Relaxed structures: P21/c ZnAs2(100) on Pnma Sr2Ge(001)

2 cells of ZnAs2(100) on 3 of Sr2Ge(001), with [001] along [100]; the film is strained by +1.7% and +0.8% in the plane and −1.0% along its normal. The learned potential PET-MAD placed the film on the substrate, for up to three pairs of terminations. DFT then relaxed up to 6 Å on each side of the interface, with the rest of the substrate held and the rest of the film rigid, and the same atoms of each slab alone.

The interface (96 As, 30 Ge, 60 Sr and 48 Zn atoms), relaxed in r2SCAN+rVV10:
234
Lattice="0 8.1103 0 -15.4207 0 0 0 0 64" pbc="T T F"
Sr -11.565 3.68 7.504
Sr -6.424 3.68 7.504
Sr -1.284 3.68 7.504
Sr -14.143 7.034 8.146
Sr -9.003 7.034 8.146
Sr -3.863 7.034 8.146
Ge -14.139 2.035 8.302
Ge -8.999 2.035 8.302
Ge -3.858 2.035 8.302
Sr -11.569 1.112 9.903
Sr -6.429 1.112 9.903
Sr -1.289 1.112 9.903
Ge -11.574 6.03 9.942
Ge -6.433 6.03 9.942
Ge -1.293 6.03 9.942
Sr -14.139 3.962 10.752
Sr -8.998 3.962 10.752
Sr -3.858 3.962 10.752
Sr -14.136 7.96 12.192
Sr -8.995 7.96 12.192
Sr -3.855 7.96 12.192
Ge -11.566 2.056 12.894
Ge -6.425 2.056 12.894
Ge -1.285 2.056 12.894
Sr -11.566 5.287 13.116
Sr -6.425 5.287 13.116
Sr -1.285 5.287 13.116
Sr -14.136 2.823 14.621
Sr -8.995 2.823 14.621
Sr -3.855 2.823 14.621
Ge -14.136 6.054 14.843
Ge -8.995 6.054 14.843
Ge -3.855 6.054 14.843
Sr -11.566 0.151 15.545
Sr -6.425 0.151 15.545
Sr -1.285 0.151 15.545
Sr -11.566 4.206 16.977
Sr -6.425 4.206 16.977
Sr -1.285 4.206 16.977
Ge -14.136 1.999 17.679
Ge -8.995 1.999 17.679
Ge -3.855 1.999 17.679
Sr -14.136 6.878 17.901
Sr -8.995 6.878 17.901
Sr -3.855 6.878 17.901
Sr -11.566 1.232 19.406
Sr -6.425 1.232 19.406
Sr -1.285 1.232 19.406
Ge -11.566 6.111 19.628
Ge -6.425 6.111 19.628
Ge -1.285 6.111 19.628
Sr -14.136 3.904 20.33
Sr -8.995 3.904 20.33
Sr -3.855 3.904 20.33
Sr -14.136 7.96 21.761
Sr -8.995 7.96 21.761
Sr -3.855 7.96 21.761
Ge -11.566 2.056 22.464
Ge -6.425 2.056 22.464
Ge -1.285 2.056 22.464
Sr -11.566 5.287 22.685
Sr -6.425 5.287 22.685
Sr -1.285 5.287 22.685
Sr -14.136 2.823 24.191
Sr -8.995 2.823 24.191
Sr -3.855 2.823 24.191
Ge -14.136 6.054 24.412
Ge -8.995 6.054 24.412
Ge -3.855 6.054 24.412
Sr -11.569 0.106 25.11
Sr -6.379 0.128 25.122
Sr -1.347 0.135 25.135
Sr -6.449 3.936 26.486
Sr -11.53 4.119 26.542
Sr -1.33 4.097 26.525
Ge -3.882 1.914 27.191
Ge -8.964 2.034 27.334
Ge -14.171 2.061 27.372
Sr -3.896 6.946 27.398
Sr -8.966 6.99 27.362
Sr -14.178 7.009 27.463
Ge -6.478 5.889 28.822
Ge -11.484 6.016 28.898
Ge -1.404 5.988 28.97
Sr -11.533 1.142 29.132
Sr -1.311 1.069 29.311
Sr -6.493 0.942 29.461
Sr -3.952 4.048 29.481
Sr -14.224 4.324 29.735
Sr -8.961 4.272 29.873
As -5.253 6.569 30.808
Zn -2.696 6.469 31.076
Zn -11.188 6.584 31.314
As -13.636 6.812 31.558
As -2.988 2.41 31.708
As -10.832 2.652 31.72
Zn -13.233 2.603 32.223
Zn -5.519 2.716 32.23
As -6.279 4.965 32.538
As -10.364 0.503 32.837
As -6.475 0.655 32.841
As -2.587 4.579 32.845
As -2.639 0.311 32.876
As -14.116 4.791 32.966
As -10.371 4.753 32.954
As -14.152 0.551 33.062
Zn -8.371 0.694 34.335
As -4.572 4.644 34.302
Zn -8.233 4.732 34.267
As -4.583 0.475 34.36
Zn -0.784 0.586 34.415
Zn -0.7 4.636 34.384
As -12.161 0.571 34.479
As -12.247 4.675 34.502
As -8.333 2.694 35.631
As -8.399 6.743 35.631
Zn -4.535 2.553 35.666
As -0.633 2.619 35.667
Zn -4.52 6.611 35.744
As -0.707 6.665 35.672
Zn -12.229 2.607 35.787
Zn -12.22 6.69 35.816
As -14.209 2.633 37.239
As -10.227 2.631 37.181
As -6.498 2.633 37.239
As -2.517 2.631 37.181
As -14.235 6.687 37.183
As -10.255 6.685 37.235
As -6.525 6.687 37.183
As -2.545 6.685 37.235
As -14.768 0.59 38.502
Zn -9.56 0.615 38.524
As -7.057 0.59 38.502
Zn -1.85 0.615 38.524
As -9.697 4.647 38.5
As -1.986 4.647 38.5
Zn -14.905 4.673 38.521
Zn -7.194 4.673 38.521
Zn -13.419 0.597 40.538
Zn -5.709 0.597 40.538
Zn -11.046 4.651 40.536
Zn -3.336 4.651 40.536
As -10.916 0.624 40.556
As -3.206 0.624 40.556
As -13.549 4.675 40.556
As -5.838 4.675 40.556
As -14.115 2.637 41.821
As -6.404 2.637 41.821
As -10.349 6.692 41.817
As -2.639 6.692 41.817
As -10.386 2.638 41.88
As -2.675 2.638 41.88
As -14.078 6.689 41.878
As -6.368 6.689 41.878
Zn -8.361 2.635 43.297
Zn -0.651 2.635 43.297
Zn -8.392 6.689 43.294
Zn -0.682 6.689 43.294
As -12.285 2.631 43.411
As -4.574 2.631 43.411
As -12.179 6.687 43.408
As -4.469 6.687 43.408
As -8.33 0.605 44.606
As -0.619 0.605 44.606
As -8.422 4.661 44.605
As -0.712 4.661 44.605
Zn -12.249 0.602 44.722
Zn -4.538 0.602 44.722
Zn -12.215 4.659 44.718
Zn -4.505 4.659 44.718
As -10.227 0.6 46.137
As -2.517 0.6 46.137
As -14.235 4.657 46.139
As -6.525 4.657 46.139
As -14.209 0.602 46.196
As -6.498 0.602 46.196
As -10.255 4.654 46.192
As -2.545 4.654 46.192
Zn -14.905 2.642 47.477
As -9.697 2.616 47.457
Zn -7.194 2.642 47.477
As -1.986 2.616 47.457
As -14.768 6.67 47.458
Zn -9.56 6.694 47.48
As -7.057 6.67 47.458
Zn -1.85 6.694 47.48
As -13.549 2.645 49.512
Zn -11.046 2.62 49.492
As -5.838 2.645 49.512
Zn -3.336 2.62 49.492
Zn -13.419 6.677 49.495
As -10.916 6.703 49.513
Zn -5.709 6.677 49.495
As -3.206 6.703 49.513
As -14.115 0.606 50.777
As -10.386 0.607 50.836
As -6.404 0.606 50.777
As -2.675 0.607 50.836
As -14.078 4.659 50.835
As -10.349 4.661 50.773
As -6.368 4.659 50.835
As -2.639 4.661 50.773
Zn -8.36 0.62 52.215
Zn -0.65 0.62 52.215
Zn -8.394 4.674 52.213
Zn -0.683 4.674 52.213
As -12.282 0.597 52.381
As -4.572 0.597 52.381
As -12.181 4.652 52.379
As -4.471 4.652 52.379
As -8.436 2.645 53.526
As -0.725 2.645 53.526
As -8.32 6.699 53.523
As -0.609 6.699 53.523
Zn -12.225 2.624 53.69
Zn -4.514 2.624 53.69
Zn -12.242 6.679 53.691
Zn -4.531 6.679 53.691
As -10.27 2.584 55.149
As -2.56 2.584 55.149
As -14.24 2.675 55.081
As -6.53 2.675 55.081
As -14.198 6.64 55.146
As -6.487 6.64 55.146
As -10.226 6.729 55.08
As -2.515 6.729 55.08
Zn -15.232 0.606 55.992
Zn -7.522 0.606 55.992
Zn -9.231 4.661 55.994
Zn -1.521 4.661 55.994
As -9.882 0.581 56.544
As -2.171 0.581 56.544
As -14.582 4.636 56.544
As -6.871 4.636 56.544

The strained slab of P21/c ZnAs2(100) alone (96 As and 48 Zn atoms), relaxed in r2SCAN+rVV10:
144
Lattice="0 8.1103 0 -15.4207 0 0 0 0 38.4" pbc="T T F"
As -10.756 2.638 6.633
As -3.046 2.637 6.635
As -13.724 6.693 6.632
As -6.013 6.692 6.634
Zn -13.132 2.616 7.18
Zn -5.422 2.615 7.181
Zn -11.349 6.671 7.181
Zn -3.638 6.671 7.182
As -10.35 0.654 8.042
As -2.638 0.653 8.043
As -14.132 4.709 8.04
As -6.422 4.708 8.041
As -14.08 0.527 8.105
As -6.371 0.527 8.106
As -10.4 4.582 8.106
As -2.689 4.582 8.107
Zn -8.388 0.593 9.526
Zn -0.677 0.592 9.526
Zn -8.383 4.647 9.525
Zn -0.671 4.647 9.525
As -12.183 0.58 9.658
As -4.473 0.58 9.658
As -12.299 4.634 9.657
As -4.589 4.634 9.657
As -8.341 2.618 10.839
As -0.63 2.618 10.839
As -8.426 6.673 10.839
As -0.716 6.673 10.839
Zn -12.255 2.604 10.969
Zn -4.545 2.604 10.969
Zn -12.226 6.659 10.967
Zn -4.515 6.659 10.967
As -14.217 2.611 12.431
As -10.235 2.609 12.373
As -6.506 2.611 12.431
As -2.525 2.609 12.373
As -14.243 6.666 12.375
As -10.263 6.664 12.428
As -6.533 6.666 12.375
As -2.553 6.664 12.428
As -14.776 0.569 13.694
Zn -9.568 0.593 13.717
As -7.066 0.569 13.694
Zn -1.858 0.593 13.717
As -9.705 4.625 13.693
As -1.994 4.625 13.693
Zn -14.913 4.651 13.713
Zn -7.202 4.651 13.713
Zn -13.427 0.575 15.731
As -10.924 0.602 15.749
Zn -5.717 0.575 15.731
As -3.214 0.602 15.749
Zn -11.054 4.629 15.729
Zn -3.344 4.629 15.729
As -13.557 4.654 15.748
As -5.846 4.654 15.748
As -14.123 2.615 17.013
As -6.412 2.615 17.013
As -10.357 6.67 17.009
As -2.647 6.67 17.009
As -10.394 2.616 17.072
As -2.683 2.616 17.072
As -14.086 6.667 17.071
As -6.376 6.667 17.071
Zn -8.369 2.613 18.489
Zn -0.659 2.613 18.489
Zn -8.4 6.667 18.486
Zn -0.69 6.667 18.486
As -12.293 2.609 18.604
As -4.582 2.609 18.604
As -12.187 6.665 18.601
As -4.477 6.665 18.601
As -8.338 0.584 19.798
As -0.627 0.584 19.798
As -8.43 4.639 19.798
As -0.72 4.639 19.798
Zn -12.257 0.581 19.914
Zn -4.546 0.581 19.914
Zn -12.224 4.637 19.911
Zn -4.513 4.637 19.911
As -10.235 0.579 21.329
As -2.525 0.579 21.329
As -14.243 4.635 21.332
As -6.533 4.635 21.332
As -14.217 0.581 21.388
As -6.506 0.581 21.388
As -10.263 4.633 21.384
As -2.553 4.633 21.384
As -9.705 2.594 22.649
As -1.994 2.594 22.649
Zn -14.913 2.62 22.67
Zn -7.202 2.62 22.67
As -14.776 6.648 22.651
As -7.066 6.648 22.651
Zn -9.568 6.672 22.673
Zn -1.858 6.672 22.673
As -13.557 2.623 24.705
Zn -11.054 2.598 24.685
As -5.846 2.623 24.705
Zn -3.344 2.598 24.685
Zn -13.427 6.655 24.687
As -10.924 6.682 24.706
Zn -5.717 6.655 24.687
As -3.214 6.682 24.706
As -14.123 0.584 25.97
As -10.394 0.585 26.029
As -6.412 0.584 25.97
As -2.683 0.585 26.029
As -14.086 4.637 26.027
As -10.357 4.639 25.966
As -6.376 4.637 26.027
As -2.647 4.639 25.966
Zn -8.368 0.598 27.408
Zn -0.658 0.598 27.408
Zn -8.402 4.652 27.405
Zn -0.691 4.652 27.405
As -12.29 0.575 27.573
As -4.58 0.575 27.573
As -12.19 4.63 27.572
As -4.479 4.63 27.572
As -8.444 2.623 28.719
As -0.733 2.623 28.719
As -8.328 6.678 28.716
As -0.617 6.678 28.716
Zn -12.233 2.602 28.883
Zn -4.522 2.602 28.883
Zn -12.25 6.657 28.884
Zn -4.539 6.657 28.884
As -10.278 2.562 30.341
As -2.568 2.562 30.341
As -14.248 2.653 30.274
As -6.538 2.653 30.274
As -14.206 6.618 30.339
As -6.496 6.618 30.339
As -10.234 6.708 30.273
As -2.523 6.708 30.273
Zn -15.24 0.584 31.184
Zn -7.53 0.584 31.184
Zn -9.239 4.639 31.186
Zn -1.529 4.639 31.186
As -9.89 0.559 31.737
As -2.179 0.559 31.737
As -14.59 4.614 31.736
As -6.879 4.614 31.736
